Relaxed structures: Im-3m Li(110) on Pnma ZrPtGe(100)

11 cells of Li(110) on 3 of ZrPtGe(100), with [1-12] along [011]; the film is strained by +2.0% and −4.2% in the plane and +0.0% along its normal. The learned potential PET-MAD placed the film on the substrate, for up to three pairs of terminations. DFT then relaxed up to 6 Å on each side of the interface, with the rest of the substrate held and the rest of the film rigid, and the same atoms of each slab alone.

The interface (Ge24Li55Pt24Zr24), relaxed in r2SCAN+rVV10:
127
Lattice="3.9774 7.6849 0 -7.9549 7.6849 0 0 0 38.4" pbc="T T F"
Zr -4.977 6.164 7.614
Zr -0.999 6.164 7.614
Zr 2.978 6.164 7.614
Zr -6.965 9.081 7.855
Zr -2.988 9.081 7.855
Zr 0.99 9.081 7.855
Pt -2.984 4.449 8.51
Pt 0.993 4.449 8.51
Pt -2.984 12.133 8.51
Ge -0.997 2.982 8.872
Ge -4.974 10.667 8.872
Ge -0.997 10.667 8.872
Ge -6.966 6.823 9.384
Ge -2.988 6.823 9.384
Ge 0.989 6.823 9.384
Pt -4.976 8.267 9.924
Pt -0.998 8.267 9.924
Pt 2.979 8.267 9.924
Zr -4.972 5.241 10.697
Zr -0.995 5.241 10.697
Zr -4.972 12.926 10.697
Zr 0.99 2.471 10.98
Zr -2.987 10.156 10.98
Zr 0.99 10.156 10.98
Pt -6.958 7.189 11.918
Pt -2.98 7.189 11.918
Pt 0.997 7.189 11.918
Ge -4.972 8.617 12.506
Ge -0.994 8.617 12.506
Ge 2.983 8.617 12.506
Ge -2.983 4.774 12.568
Ge 0.994 4.774 12.568
Ge -2.983 12.459 12.568
Pt -0.994 3.349 13.242
Pt -4.972 11.034 13.242
Pt -0.994 11.034 13.242
Zr -4.972 6.282 14.024
Zr -0.994 6.282 14.024
Zr 2.983 6.282 14.024
Zr -6.96 9.088 14.387
Zr -2.983 9.088 14.387
Zr 0.994 9.088 14.387
Pt -2.985 4.323 15.189
Pt 0.993 4.325 15.183
Pt -2.977 12.012 15.184
Ge -1.004 2.907 15.845
Ge -4.969 10.596 15.848
Ge -0.984 10.584 15.846
Ge -6.965 6.755 15.9
Ge -2.98 6.752 15.891
Ge 0.999 6.755 15.893
Pt -4.974 8.174 16.527
Pt -0.989 8.171 16.567
Pt 2.989 8.179 16.57
Zr -4.972 5.254 17.342
Zr -0.986 5.262 17.351
Zr -4.974 12.942 17.354
Zr 0.963 2.402 17.753
Zr -2.945 10.068 17.756
Zr 0.999 10.071 17.804
Pt -6.964 7.208 18.489
Pt -2.955 7.189 18.456
Pt 1.013 7.227 18.464
Ge -4.943 8.549 19.112
Ge -2.982 4.81 19.242
Ge -2.987 12.483 19.229
Ge 0.993 4.863 19.262
Ge -0.991 8.525 19.298
Ge 3 8.564 19.285
Pt -5.013 11.008 19.581
Pt -0.961 3.376 19.701
Pt -1.011 11.032 19.672
Li -5.056 6.128 20.42
Li -1.067 6.113 20.533
Li 3.173 6.195 20.504
Li -6.72 8.853 20.813
Li -3.146 8.206 20.915
Li 1.028 7.963 20.968
Li -3.216 11.097 21.368
Li -3.059 3.738 21.487
Li 1.233 3.909 21.539
Li -0.949 9.512 21.729
Li -1.04 1.985 21.779
Li -5.988 6.943 23.49
Li -0.93 4.172 23.641
Li -3.362 5.769 23.598
Li 1.162 6.279 23.598
Li -1.238 7.641 23.678
Li -3.764 9.085 23.676
Li -1.47 11.344 23.737
Li -4.318 12.479 23.696
Li 3.367 8.029 23.773
Li -6.43 10.174 23.845
Li 0.961 9.647 23.935
Li -0.712 2.361 26.114
Li -3.244 3.758 26.114
Li 1.457 4.457 26.114
Li -1.074 5.854 26.114
Li -3.605 7.251 26.114
Li 1.095 7.95 26.114
Li -6.136 8.649 26.114
Li -1.436 9.347 26.114
Li -3.967 10.744 26.114
Li -1.797 12.84 26.114
Li -4.328 14.238 26.114
Li -0.535 0.617 28.526
Li -0.896 4.11 28.526
Li -3.427 5.507 28.526
Li 1.273 6.206 28.526
Li -5.958 6.904 28.526
Li -1.258 7.603 28.526
Li -3.789 9 28.526
Li 0.912 9.699 28.526
Li -6.32 10.397 28.526
Li -1.619 11.096 28.526
Li -4.151 12.493 28.526
Li -0.723 2.365 30.88
Li -3.255 3.762 30.88
Li 1.446 4.461 30.88
Li -1.085 5.858 30.88
Li -3.616 7.255 30.88
Li 1.084 7.954 30.88
Li -6.147 8.652 30.88
Li -1.447 9.351 30.88
Li -3.978 10.748 30.88
Li -1.808 12.844 30.88
Li -4.339 14.241 30.88

The strained slab of Im-3m Li(110) alone (Li55), relaxed in r2SCAN+rVV10:
55
Lattice="3.9774 7.6849 0 -7.9549 7.6849 0 0 0 23.04" pbc="T T F"
Li -0.685 2.34 6.757
Li -3.216 3.737 6.757
Li 1.485 4.436 6.757
Li -1.046 5.833 6.757
Li -3.577 7.231 6.757
Li 1.123 7.929 6.757
Li -6.108 8.628 6.757
Li -1.408 9.326 6.757
Li -3.939 10.724 6.757
Li -1.77 12.82 6.757
Li -4.301 14.217 6.757
Li -0.496 0.592 9.11
Li -0.858 4.085 9.11
Li -3.389 5.482 9.11
Li 1.312 6.181 9.11
Li -5.92 6.88 9.11
Li -1.219 7.578 9.11
Li -3.75 8.976 9.11
Li 0.95 9.674 9.11
Li -6.281 10.373 9.11
Li -1.581 11.071 9.11
Li -4.112 12.469 9.11
Li -0.673 2.336 11.517
Li -3.204 3.733 11.517
Li 1.497 4.431 11.517
Li -1.034 5.829 11.517
Li -3.565 7.226 11.517
Li 1.135 7.925 11.517
Li -6.096 8.623 11.517
Li -1.396 9.322 11.517
Li -3.927 10.719 11.517
Li -1.757 12.815 11.517
Li -4.288 14.212 11.517
Li -0.495 0.591 13.928
Li -0.856 4.084 13.928
Li -3.388 5.482 13.928
Li 1.313 6.18 13.928
Li -5.919 6.879 13.928
Li -1.218 7.577 13.928
Li -3.749 8.975 13.928
Li 0.951 9.673 13.928
Li -6.28 10.372 13.928
Li -1.58 11.071 13.928
Li -4.111 12.468 13.928
Li -0.683 2.339 16.283
Li -3.215 3.737 16.283
Li 1.486 4.435 16.283
Li -1.045 5.832 16.283
Li -3.576 7.23 16.283
Li 1.124 7.928 16.283
Li -6.107 8.627 16.283
Li -1.407 9.326 16.283
Li -3.938 10.723 16.283
Li -1.768 12.819 16.283
Li -4.299 14.216 16.283

The interface (Ge24Li55Pt24Zr24), relaxed in r2SCAN+rVV10:
127
Lattice="3.9774 7.6849 0 -7.9549 7.6849 0 0 0 38.4" pbc="T T F"
Zr -6.961 9.085 7.494
Zr -2.984 9.085 7.494
Zr 0.994 9.085 7.494
Ge -0.996 2.871 8.349
Ge -4.973 10.556 8.349
Ge -0.996 10.556 8.349
Pt -2.984 4.299 8.525
Pt 0.993 4.299 8.525
Pt -2.984 11.984 8.525
Ge -2.984 6.72 8.573
Ge 0.993 6.72 8.573
Ge -2.984 14.405 8.573
Pt -4.971 8.134 9.498
Pt -0.994 8.134 9.498
Pt 2.984 8.134 9.498
Zr -4.972 5.329 10.192
Zr -0.995 5.329 10.192
Zr -4.972 13.014 10.192
Zr 0.994 2.375 10.564
Zr -2.984 10.06 10.564
Zr 0.994 10.06 10.564
Pt -6.959 7.194 11.378
Pt -2.981 7.194 11.378
Pt 0.996 7.194 11.378
Ge -2.985 4.757 12.119
Ge 0.993 4.757 12.119
Ge -4.971 8.608 12.052
Ge -0.994 8.608 12.052
Ge 2.984 8.608 12.052
Ge -2.984 12.442 12.119
Pt -0.994 3.349 12.773
Pt -4.972 11.034 12.773
Pt -0.994 11.034 12.773
Zr -4.972 6.282 13.555
Zr -0.994 6.282 13.555
Zr 2.983 6.282 13.555
Zr -6.96 9.088 13.918
Zr -2.983 9.088 13.918
Zr 0.994 9.088 13.918
Pt -2.983 4.336 14.7
Pt 0.994 4.336 14.7
Pt -2.983 12.021 14.7
Ge -1 2.919 15.381
Ge -6.96 6.755 15.439
Ge -2.981 6.755 15.442
Ge 0.989 6.756 15.437
Ge -4.97 10.593 15.374
Ge -0.989 10.605 15.376
Pt -4.971 8.166 16.101
Pt -0.992 8.177 16.103
Pt 2.98 8.174 16.091
Zr -4.962 5.254 16.9
Zr -1.001 5.257 16.893
Zr -4.978 12.929 16.868
Zr -2.966 10.085 17.249
Zr 0.993 2.405 17.253
Zr 0.983 10.117 17.285
Pt -6.969 7.227 18.027
Pt -2.965 7.237 18.027
Pt 1.001 7.241 18.03
Ge 0.986 4.8 18.803
Ge -4.968 8.564 18.789
Ge -0.977 8.594 18.811
Ge 2.977 8.632 18.762
Ge -2.995 12.462 18.795
Ge -2.978 4.828 18.859
Pt -0.995 3.363 19.347
Pt -4.987 10.998 19.263
Pt -0.991 11.036 19.366
Zr 2.966 6.22 20.081
Li -6.99 9.044 20.144
Li -2.971 9.127 20.104
Zr -5.034 6.154 20.165
Zr -0.944 6.193 20.199
Li 1.02 8.999 20.245
Li 1.161 4.016 21.221
Li -3.176 11.646 21.202
Li -2.982 4.083 21.317
Li -0.943 2.033 21.649
Li -4.997 9.445 21.552
Li -1.021 9.59 21.625
Li -3.083 7.28 22.187
Li -7.082 7.069 22.329
Li 1.314 6.925 22.701
Li -1.487 12.167 23.282
Li -0.523 4.552 23.458
Li -4.635 12.698 23.573
Li -3.191 9.69 23.834
Li -0.957 7.711 23.876
Li 0.875 10.105 23.858
Li -6.308 10.31 23.857
Li -3.002 5.513 24
Li -5.233 7.416 23.978
Li -0.619 0.798 24.063
Li -0.522 2.618 26.265
Li -3.053 4.015 26.265
Li 1.647 4.713 26.265
Li -5.585 5.412 26.265
Li -0.884 6.111 26.265
Li -3.415 7.508 26.265
Li 1.285 8.207 26.265
Li -5.946 8.905 26.265
Li -1.246 9.604 26.265
Li -3.777 11.001 26.265
Li -4.138 14.494 26.265
Li -0.345 0.873 28.676
Li -0.706 4.366 28.676
Li -3.237 5.764 28.676
Li 1.463 6.462 28.676
Li -5.769 7.161 28.676
Li -1.068 7.859 28.676
Li -3.599 9.257 28.676
Li 1.102 9.955 28.676
Li -6.13 10.654 28.676
Li -1.429 11.353 28.676
Li -3.96 12.75 28.676
Li -0.533 2.621 31.031
Li -3.064 4.019 31.031
Li 1.636 4.717 31.031
Li -5.596 5.416 31.031
Li -0.895 6.114 31.031
Li -3.426 7.512 31.031
Li 1.275 8.21 31.031
Li -5.957 8.909 31.031
Li -1.256 9.607 31.031
Li -3.788 11.005 31.031
Li -4.149 14.498 31.031

The interface (Ge24Li55Pt24Zr24), relaxed in r2SCAN+rVV10:
127
Lattice="3.9774 7.6849 0 -7.9549 7.6849 0 0 0 38.4" pbc="T T F"
Ge -0.992 2.734 7.468
Ge -4.969 10.419 7.468
Ge -0.992 10.419 7.468
Pt -2.984 4.283 7.592
Pt 0.993 4.283 7.592
Pt -2.984 11.968 7.592
Ge -6.961 6.88 7.769
Ge -2.983 6.88 7.769
Ge 0.994 6.88 7.769
Pt -4.973 8.18 8.676
Pt -0.995 8.18 8.676
Pt 2.982 8.18 8.676
Zr -4.969 5.322 9.235
Zr -0.992 5.322 9.235
Zr -4.969 13.007 9.235
Zr 0.994 2.364 9.577
Zr -2.983 10.048 9.577
Zr 0.994 10.048 9.577
Pt -6.958 7.16 10.48
Pt -2.981 7.16 10.48
Pt 0.996 7.16 10.48
Ge -4.971 8.609 11.149
Ge -0.994 8.609 11.149
Ge 2.984 8.609 11.149
Ge -2.983 4.738 11.201
Ge 0.994 4.738 11.201
Ge -2.983 12.423 11.201
Pt -0.993 3.332 11.848
Pt -4.971 11.017 11.848
Pt -0.993 11.017 11.848
Zr -4.972 6.282 12.639
Zr -0.994 6.282 12.639
Zr 2.983 6.282 12.639
Zr -6.96 9.088 13.002
Zr -2.983 9.088 13.002
Zr 0.994 9.088 13.002
Pt -2.983 4.336 13.784
Pt 0.994 4.336 13.784
Pt -2.983 12.021 13.784
Ge -0.997 2.928 14.447
Ge -4.975 10.61 14.445
Ge -0.994 10.601 14.443
Ge -6.96 6.742 14.511
Ge -2.984 6.745 14.51
Ge 0.99 6.746 14.514
Pt -4.975 8.18 15.146
Pt -1.002 8.178 15.163
Pt 2.985 8.183 15.158
Zr -4.962 5.223 16.002
Zr -1.014 5.242 16.02
Zr -4.973 12.93 15.999
Zr 0.982 2.455 16.323
Zr -2.982 10.118 16.31
Zr 0.993 10.111 16.32
Pt -3.005 7.137 17.078
Pt -6.97 7.162 17.072
Pt 0.99 7.183 17.069
Ge -0.978 0.973 17.735
Ge -1.025 8.627 17.737
Ge -4.996 8.671 17.678
Ge 0.979 4.775 17.947
Ge -2.981 4.703 18.033
Ge -2.988 12.435 17.956
Pt -1.035 11.011 18.706
Pt -4.984 11.066 18.741
Pt -0.956 3.365 18.864
Zr -4.966 6.351 19.149
Zr -1.016 6.322 19.218
Zr 2.969 6.309 19.183
Zr -6.922 9.132 19.528
Zr -3.081 9.133 19.49
Zr 0.999 9.231 19.46
Li 1.132 4.327 20.522
Li -2.74 12.008 20.605
Li -3.693 4.212 20.821
Li -1.22 4.25 21.45
Li -1.085 9.48 21.535
Li -4.863 10.631 21.498
Li -2.712 6.989 21.641
Li 0.902 7.143 21.621
Li -0.969 1.682 21.662
Li -5.367 7.718 21.781
Li -3.88 14.336 21.87
Li 1.16 5.281 23.55
Li 0.772 9.579 23.648
Li -6.649 9.744 23.64
Li -1.739 11.118 23.623
Li -3.459 5.222 23.742
Li -3.609 8.883 23.745
Li -1.045 7.165 23.845
Li -4.265 12.131 23.901
Li -1.083 3.687 24.081
Li -6.019 6.503 24.101
Li 2.975 7.798 24.075
Li -0.86 1.974 26.274
Li -3.391 3.372 26.274
Li 1.309 4.07 26.274
Li -1.222 5.468 26.274
Li -3.753 6.865 26.274
Li 0.948 7.563 26.274
Li -6.284 8.262 26.274
Li -1.583 8.961 26.274
Li -4.114 10.358 26.274
Li -1.945 12.454 26.274
Li -4.476 13.851 26.274
Li -1.044 3.723 28.686
Li -3.575 5.121 28.686
Li 1.126 5.819 28.686
Li -6.106 6.518 28.686
Li -1.406 7.216 28.686
Li 3.295 7.915 28.686
Li -3.937 8.614 28.686
Li 0.764 9.312 28.686
Li -6.468 10.011 28.686
Li -1.767 10.71 28.686
Li -4.298 12.107 28.686
Li -0.871 1.978 31.041
Li -3.402 3.376 31.041
Li 1.298 4.074 31.041
Li -1.233 5.471 31.041
Li -3.764 6.869 31.041
Li 0.937 7.567 31.041
Li -6.295 8.266 31.041
Li -1.594 8.964 31.041
Li -4.125 10.362 31.041
Li -1.956 12.458 31.041
Li -4.487 13.855 31.041
